Relaxed surfaces of NaSn5Cu5Sc4K2 (P3m1)

Miller indices refer to the conventional cell with roughly a = 4.4 Å, c = 25.8 Å. A slab's termination, or an adsorbate's site, needn't be the most stable one. Unless it was free, the lattice is the bulk crystal's, which may come from another functional.

A (10-12) slab (30 Cu, 12 K, 6 Na, 24 Sc and 30 Sn atoms), relaxed in r2SCAN+rVV10 with the first 44 atoms held:
102
Lattice="8.8208 0 0 0 26.9676 0 0 0 26.5492" pbc="T T F"
K 2.205 21.834 11.136
K 6.616 21.834 11.136
K 0 17.544 11.196
K 4.41 17.544 11.196
Sn 0 0.4 11.443
Sn 4.41 0.4 11.443
Sc 0 9.662 11.523
Sc 4.41 9.662 11.523
Cu 2.205 14.321 11.572
Cu 6.616 14.321 11.572
Cu 0 3.003 12.212
Cu 4.41 3.003 12.212
Sn 2.205 7.571 12.233
Sn 6.616 7.571 12.233
Cu 2.205 0.356 12.758
Cu 6.616 0.356 12.758
Sc 0 5.533 12.959
Sc 4.41 5.533 12.959
Cu 2.205 10.116 12.985
Cu 6.616 10.116 12.985
Sn 0 14.545 12.966
Sn 4.41 14.545 12.966
Na 0 24.882 13.364
Na 4.41 24.882 13.364
Sn 2.205 3.449 13.671
Sn 6.616 3.449 13.671
Sc 2.205 12.671 13.74
Sc 6.616 12.671 13.74
Sc 0 1.321 14.37
Sc 4.41 1.321 14.37
Cu 2.205 6.013 14.428
Cu 6.616 6.013 14.428
Sn 0 10.616 14.46
Sn 4.41 10.616 14.46
K 0 20.752 14.799
K 4.41 20.752 14.799
K 2.205 16.462 14.859
K 6.616 16.462 14.859
Sn 2.205 26.286 15.106
Sn 6.616 26.286 15.106
Sc 2.205 8.58 15.186
Sc 6.616 8.58 15.186
Cu 0 13.239 15.235
Cu 4.41 13.239 15.235
Sn 2.201 1.17 8.13
Sc 2.205 10.379 8.185
Sc 6.616 10.39 8.183
Cu 4.415 15.676 8.181
Cu 8.816 15.671 8.177
Na 6.616 0.362 8.404
Sn 4.414 8.56 8.559
Sn 8.817 8.56 8.56
Cu 2.205 3.756 8.746
Cu 6.614 3.547 8.761
Sn 2.205 15.539 9.193
Sn 6.616 15.586 9.22
Cu 0.013 2.098 9.286
Cu 4.394 2.095 9.29
Sc 2.205 6.709 9.311
Sc 6.616 6.689 9.298
Cu 0 11.155 9.374
Cu 4.41 11.154 9.373
Sn 4.436 4.612 9.921
Sn 8.795 4.612 9.922
Sc 4.416 13.718 10.04
Sc 8.815 13.719 10.041
Na 2.208 25.681 10.011
Cu 4.416 7.092 10.803
Cu 8.815 7.093 10.803
Sn 2.205 11.711 10.837
Sn 6.616 11.708 10.838
Sc 6.616 2.422 10.92
Sc 2.204 2.455 10.894
Cu 2.224 1.938 15.835
Cu 6.598 1.938 15.839
Sn 0 6.601 15.913
Sn 4.411 6.553 15.956
Sc 2.213 4.432 16.495
Sc 6.611 4.43 16.493
Cu 8.818 25.973 16.477
Cu 4.41 26.395 16.526
Cu 0 9.104 16.67
Cu 4.411 9.081 16.678
Sn 6.615 13.342 16.714
Sn 2.206 13.361 16.711
Sn 0.005 2.453 17.393
Na 2.393 24.089 17.409
Na 6.453 24.091 17.418
Sn 4.412 2.233 17.459
Sc 0.01 11.626 17.473
Sc 4.4 11.617 17.464
Sc 1.914 0.32 17.89
Sc 6.908 0.331 17.898
Cu 4.414 4.782 17.904
Cu -0.001 4.959 17.863
Sn 2.204 9.821 17.915
Sn 6.617 9.842 17.907
K 4.416 15.409 18.548
K 8.815 15.435 18.524
K 2.203 19.88 18.709
K 6.602 19.87 18.732
Sn 4.415 26.601 19.166

A (20-21) slab (30 Cu, 12 K, 6 Na, 24 Sc and 30 Sn atoms), relaxed in r2SCAN+rVV10 with the first 64 atoms held:
102
Lattice="4.4104 0 0 2.2052 51.8669 0 0 0 31.0215" pbc="T T F"
Sn 2.205 8.717 11.986
Cu 4.41 27.851 12.122
Cu 2.205 11.363 12.181
Sc 2.205 14.02 12.378
Sn 4.41 31.067 12.36
Cu 4.41 33.733 12.557
Sn 4.41 1.541 12.733
K 2.205 17.962 12.669
Sc 4.41 36.402 12.754
Cu 4.41 4.247 12.933
Sc 4.41 6.878 13.127
Sn 4.41 41.48 13.129
Na 2.205 25.593 13.232
Sn 4.41 12.164 13.517
Sc 2.205 29.135 13.494
K 4.41 47.935 13.605
Cu 4.41 14.892 13.719
Sn 2.205 34.51 13.891
Cu 2.205 1.777 14.027
Cu 2.205 37.156 14.086
Sn 2.205 4.992 14.264
Sc 2.205 39.813 14.282
Cu 2.205 7.659 14.461
Sn 4.41 27.334 14.637
K 2.205 43.755 14.573
Sc 2.205 10.328 14.658
Cu 4.41 30.04 14.837
Sn 2.205 15.406 15.033
Sc 4.41 32.671 15.031
Na 2.205 51.386 15.137
Sc 4.41 3.061 15.398
Sn 4.41 37.957 15.422
K 2.205 21.861 15.51
Cu 4.41 40.685 15.623
Sn 4.41 8.436 15.795
Cu 2.205 27.57 15.931
Cu 4.41 11.082 15.991
Sc 4.41 13.739 16.187
Sn 2.205 30.785 16.169
Cu 2.205 33.452 16.366
Sn 2.205 1.26 16.542
K 4.41 17.681 16.478
Sc 2.205 36.121 16.563
Cu 2.205 3.966 16.742
Sc 2.205 6.597 16.936
Sn 2.205 41.199 16.938
Na 4.41 25.312 17.041
Sn 2.205 11.883 17.326
Sc 4.41 28.854 17.303
K 2.205 47.653 17.414
Cu 2.205 14.611 17.528
Sn 4.41 34.228 17.7
Cu 4.41 1.496 17.836
Cu 4.41 36.875 17.895
Sn 4.41 4.711 18.073
Sc 4.41 39.532 18.091
Cu 4.41 7.378 18.27
Sn 2.205 27.053 18.446
K 4.41 43.474 18.382
Sc 4.41 10.047 18.467
Cu 2.205 29.759 18.646
Sn 4.41 15.125 18.842
Sc 2.205 32.39 18.841
Na 4.41 51.105 18.946
Sc 4.41 3.708 8.041
Sn 2.205 1.975 8.797
Cu 2.205 4.646 9.176
Sc 2.205 7.235 9.452
Sc 4.41 29.508 9.882
Na 4.41 25.695 9.993
Cu 4.41 2 10.19
Sn 4.41 5.388 10.486
Cu 4.41 8.043 10.627
Sn 2.205 27.729 10.678
Sc 4.41 10.632 10.94
Cu 2.205 30.41 10.99
Sn 4.41 15.513 11.104
Na 4.41 51.77 11.193
K 4.41 21.894 11.402
Sc 2.205 32.956 11.377
Sc 2.205 3.356 11.589
Sn 2.205 37.684 19.219
Sn 2.205 8.27 19.328
Cu 2.205 40.439 19.446
Cu 4.41 28.046 19.633
Sn 4.41 30.626 19.822
Cu 2.205 10.769 19.867
Sc 2.205 13.38 19.944
Cu 4.41 33.186 20.228
Sc 4.41 35.883 20.389
K 4.41 25.007 20.543
K 2.205 17.115 20.716
Sn 4.41 41.004 20.806
Sn 4.41 11.653 21.006
Cu 4.41 14.19 21.218
Sn 2.205 34.089 21.238
K 4.41 47.482 21.433
Cu 2.205 36.591 21.777
Sc 2.205 39.207 21.837
K 2.205 43.093 22.574
Sn 4.41 37.473 22.923
Cu 4.41 39.998 23.137

A (10-11) slab (15 Cu, 6 K, 3 Na, 12 Sc and 15 Sn atoms), relaxed in r2SCAN+rVV10 with the first 28 atoms held:
51
Lattice="4.4104 0 0 2.2052 26.1436 0 0 0 30.3797" pbc="T T F"
Sc 2.205 3.036 12.077
Sn 4.41 15.375 12.613
Sn 2.205 8.368 12.865
Sn 4.41 1.157 13.087
Cu 2.205 10.993 13.252
Cu 4.41 3.841 13.483
Sc 2.205 13.629 13.642
K 4.41 21.778 13.558
Sc 4.41 6.451 13.869
K 2.205 17.539 14.219
Cu 2.205 1.298 14.395
Sn 4.41 11.695 14.643
Sn 2.205 4.487 14.866
Cu 4.41 14.401 15.043
Cu 2.205 7.132 15.256
Na 2.205 25.108 15.337
Sc 2.205 9.78 15.647
Sc 4.41 2.478 15.856
Sn 2.205 14.817 16.391
Sn 4.41 7.81 16.643
Sn 2.205 0.599 16.865
Cu 4.41 10.435 17.031
Cu 2.205 3.283 17.262
K 2.205 21.22 17.337
Sc 4.41 13.071 17.42
Sc 2.205 5.893 17.647
K 4.41 16.981 17.998
Cu 4.41 0.74 18.173
Na 2.205 26.073 8.3
Sc 4.41 3.774 8.544
Sn 2.205 1.918 9.147
K 2.205 22.117 9.54
Cu 2.205 4.56 9.725
Sc 2.205 7.076 10.225
Cu 4.41 1.909 10.6
Sn 4.41 5.141 11.141
Cu 4.41 7.788 11.455
Na 4.41 25.711 11.46
Sc 4.41 10.343 11.962
Sn 4.41 4.025 18.386
Sn 2.205 11.142 18.411
Cu 2.205 13.876 18.838
Cu 4.41 6.554 19.079
Sc 4.41 9.25 19.445
Sn 2.205 7.398 20.159
Sn 4.41 14.363 20.233
Cu 2.205 9.856 20.88
Sc 2.205 12.463 21.128
Sn 4.41 10.648 22.09
K 2.205 16.135 22.237
Cu 4.41 13.156 22.481
